Relaxed crystal structures

MgZnHfO4 (P4122), relaxed in r2SCAN:
{"group": "P4_122", "cell": {"a": 6.137, "c": 8.624}, "sites": [["Mg", "4a", 0, 0.2296, 0], ["Hf", "4b", 0.5, 0.2274, 0], ["Zn", "4c", 0.252, 0.252, 0.375], ["O", "8d", -0.0105, 0.7485, 0.2589], ["O", "8d", 0.5239, 0.2533, 0.2409]]}

MgZnF4 (Cmcm), relaxed in r2SCAN:
{"group": "Cmcm", "cell": {"a": 5.548, "b": 8.937, "c": 6.159}, "sites": [["Mg", "4a", 0, 0, 0], ["Zn", "4c", 0, 0.3416, 0.25], ["F", "8f", 0, 0.2148, 0.0081], ["F", "8g", 0.2622, 0.488, 0.25]]}

Na3LiMg2Zn2F12 (I41/acd), relaxed in r2SCAN:
{"group": "I4_1/acd", "origin": 2, "cell": {"a": 12.509, "c": 12.431}, "sites": [["Na", "16e", 0.3775, 0, 0.25], ["Na", "8b", 0, 0.25, 0.125], ["Mg", "16c", 0, 0, 0], ["Zn", "16e", 0.1249, 0, 0.25], ["Li", "8a", 0, 0.25, 0.375], ["F", "32g", 0.3063, 0.7205, 0.1028], ["F", "32g", 0.1491, 0.5257, 0.0536], ["F", "32g", 0.4501, 0.3564, 0.0334]]}

MgZnSnO4 (I-42d), relaxed in r2SCAN:
{"group": "I-42d", "cell": {"a": 8.621, "c": 17.263}, "sites": [["Zn", "4a", 0, 0, 0], ["Zn", "4b", 0, 0, 0.5], ["Zn", "8d", 0.7489, 0.25, 0.125], ["Mg", "16e", 0.3819, 0.1238, 0.0674], ["Sn", "16e", 0.1316, 0.3742, 0.058], ["O", "16e", 0.1316, 0.1334, 0.0692], ["O", "16e", 0.3654, 0.3647, 0.0652], ["O", "16e", 0.62, 0.1156, 0.0592], ["O", "16e", 0.8881, 0.3844, 0.0573]]}

Mg13Zn7Sb4O28F4 (I-42m), relaxed in r2SCAN:
{"group": "I-42m", "cell": {"a": 8.591, "c": 16.937}, "sites": [["Mg", "2a", 0, 0, 0], ["Mg", "16j", 0.3887, 0.1202, 0.0598], ["Mg", "8i", 0.1244, 0.1244, 0.187], ["Zn", "2b", 0, 0, 0.5], ["Zn", "4d", 0, 0.5, 0.25], ["Zn", "8i", 0.2465, 0.2465, 0.8846], ["Sb", "8i", 0.3701, 0.3701, 0.1876], ["F", "8i", 0.1257, 0.1257, 0.0684], ["O", "8i", 0.3659, 0.3659, 0.0715], ["O", "16j", 0.141, 0.3651, 0.1851], ["O", "8i", 0.1157, 0.1157, 0.8038], ["O", "8i", 0.391, 0.391, 0.8104], ["O", "16j", 0.378, 0.1125, 0.9412]]}

Mg6Zn5Ga2Sb2O18F2 (I-4), relaxed in r2SCAN:
{"group": "I-4", "cell": {"a": 13.419, "c": 8.488}, "sites": [["Zn", "2a", 0, 0, 0], ["Zn", "2d", 0, 0.5, 0.75], ["Zn", "8g", 0.403, 0.2003, 0.0001], ["Zn", "8g", 0.1987, 0.0955, 0.7484], ["Mg", "8g", 0.2538, 0.0015, 0.1191], ["Mg", "8g", 0.1467, 0.2057, 0.1295], ["Mg", "8g", 0.0968, 0.0477, 0.3896], ["Sb", "8g", 0.2995, 0.1504, 0.3752], ["Ga", "8g", 0.3978, -0.0445, 0.8699], ["F", "8g", 0.1082, 0.0554, 0.121], ["O", "8g", 0.3962, -0.0576, 0.1124], ["O", "8g", 0.294, 0.1489, 0.1411], ["O", "8g", 0.1579, 0.1926, 0.3683], ["O", "8g", 0.2484, 0.012, 0.3622], ["O", "8g", 0.4566, 0.0902, 0.8641], ["O", "8g", 0.0919, 0.0458, 0.6268], ["O", "8g", 0.2599, -0.0062, 0.8833], ["O", "8g", 0.1479, 0.2115, 0.8852], ["O", "8g", 0.3111, 0.148, 0.6105]]}

Mg4Zn5Ga4Sn2O18F2 (I-4), relaxed in r2SCAN:
{"group": "I-4", "cell": {"a": 13.355, "c": 8.573}, "sites": [["Zn", "2a", 0, 0, 0], ["Zn", "2d", 0, 0.5, 0.75], ["Zn", "8g", 0.4013, 0.1974, 0.0003], ["Zn", "8g", 0.2045, 0.0989, 0.7551], ["Mg", "8g", 0.2539, 0.0014, 0.1175], ["Mg", "8g", 0.1484, 0.2055, 0.1269], ["Ga", "8g", 0.1019, 0.0499, 0.3936], ["Sn", "8g", 0.3011, 0.1518, 0.3732], ["Ga", "8g", 0.3982, -0.0461, 0.8712], ["F", "8g", 0.1039, 0.0532, 0.1286], ["O", "8g", 0.3968, -0.0537, 0.109], ["O", "8g", 0.2918, 0.1483, 0.1359], ["O", "8g", 0.1482, 0.1863, 0.3687], ["O", "8g", 0.2381, 0.0076, 0.3634], ["O", "8g", 0.4556, 0.0907, 0.8622], ["O", "8g", 0.0871, 0.0428, 0.6204], ["O", "8g", 0.2574, -0.0074, 0.883], ["O", "8g", 0.1456, 0.2047, 0.8861], ["O", "8g", 0.3102, 0.1481, 0.6143]]}

Mg6Zn5In2Sb2O18F2 (I-4), relaxed in r2SCAN:
{"group": "I-4", "cell": {"a": 13.59, "c": 8.646}, "sites": [["Zn", "2a", 0, 0, 0], ["Zn", "2d", 0, 0.5, 0.75], ["Zn", "8g", 0.4011, 0.2065, 0.007], ["Zn", "8g", 0.1947, 0.095, 0.746], ["Mg", "8g", 0.2495, -0.0015, 0.1266], ["Mg", "8g", 0.1486, 0.2003, 0.1206], ["Mg", "8g", 0.0946, 0.0497, 0.3899], ["Sb", "8g", 0.2959, 0.1519, 0.3696], ["In", "8g", 0.3921, -0.0455, 0.8751], ["F", "8g", 0.1059, 0.0525, 0.1255], ["O", "8g", 0.3917, -0.0613, 0.1279], ["O", "8g", 0.2923, 0.1465, 0.1394], ["O", "8g", 0.156, 0.1932, 0.3611], ["O", "8g", 0.2456, 0.014, 0.363], ["O", "8g", 0.4548, 0.0988, 0.8738], ["O", "8g", 0.0904, 0.0476, 0.6226], ["O", "8g", 0.2432, -0.0056, 0.8925], ["O", "8g", 0.1501, 0.2118, 0.8793], ["O", "8g", 0.3016, 0.1551, 0.6016]]}
